Relaxed point defects in BaNi12B6 (R-3m)

Each is one defect in a periodic cell, named by the atoms that it adds and removes. Nearby atoms may have rearranged, and its site needn't be the most stable one. Unless it was free, the lattice is the bulk crystal's, which may come from another functional.

One interstitial F atom (B24Ba4FNi48), relaxed in LDA with the lattice free:
77
Lattice="4.7594 -8.2435 0 0 16.4871 0.0001 0 27.4785 9.7485" pbc="T T T"
Ni 3.449 -3.538 0.287
B 2.768 -1.63 0.283
B 0.001 3.162 0.283
Ni 1.313 4.706 0.287
B 1.994 6.614 0.283
Ni 0.001 6.978 0.287
Ni 3.012 0.242 1.21
Ni 1.744 2.438 1.21
Ni 3.493 5.467 1.21
Ni 1.75 8.486 1.21
Ni 3.017 10.681 1.21
Ni 1.269 13.71 1.21
Ba 0.001 10.959 2.02
B 1.992 4.314 2.168
Ni 1.316 6.222 2.158
B 0.001 7.762 2.168
B 2.77 12.558 2.168
Ni 3.446 14.466 2.158
Ni 0.001 20.432 2.158
Ni 3.442 7.45 2.696
B 2.761 9.366 2.719
B 0.001 14.145 2.719
Ni 1.32 15.693 2.696
B 2.001 17.609 2.719
Ni 0.001 17.978 2.696
Ni 3.008 5.189 3.66
Ni 1.267 8.204 3.66
Ni 3.02 11.24 3.66
Ni 1.754 13.433 3.66
Ni 3.495 16.448 3.66
Ni 1.742 19.484 3.66
F 0.002 27.446 4.236
Ni 3.48 8.95 4.575
Ni 0.001 14.976 4.575
B 2.002 15.3 4.569
Ni 1.281 17.194 4.575
B 0.001 18.765 4.569
B 2.76 23.543 4.569
Ba 0.001 21.95 4.857
B 2.078 12.158 5.225
Ni 3.313 18.367 5.208
B 2.684 20.402 5.225
B 0.001 25.048 5.225
Ni 1.449 26.61 5.208
Ni 0.001 29.118 5.208
Ni 2.992 16.159 6.09
Ni 1.241 19.192 6.09
Ni 3.009 22.256 6.09
Ni 1.77 24.403 6.09
Ni 3.521 27.436 6.09
Ni 1.752 30.5 6.09
Ni 3.435 19.968 7.028
Ni 0.001 25.916 7.028
Ni 1.326 28.211 7.028
B 2.764 18.05 7.053
B 1.997 26.294 7.053
B 0.001 29.751 7.053
Ba 0.001 32.942 7.318
Ni 1.33 21.183 7.557
B 1.996 23.102 7.566
Ni 0.001 23.485 7.557
Ni 3.432 29.427 7.557
B 2.766 31.346 7.566
B 0.001 36.134 7.566
Ni 3.502 21.954 8.533
Ni 1.754 24.98 8.533
Ni 3.013 27.161 8.533
Ni 1.26 30.197 8.533
Ni 3.007 33.224 8.533
Ni 1.749 35.404 8.533
B 2.757 29.037 9.445
Ni 3.42 30.968 9.405
Ni 0.001 36.889 9.405
B 2.004 37.281 9.445
Ni 1.342 39.212 9.405
B 0.001 40.751 9.445
Ba 0.001 43.933 9.741
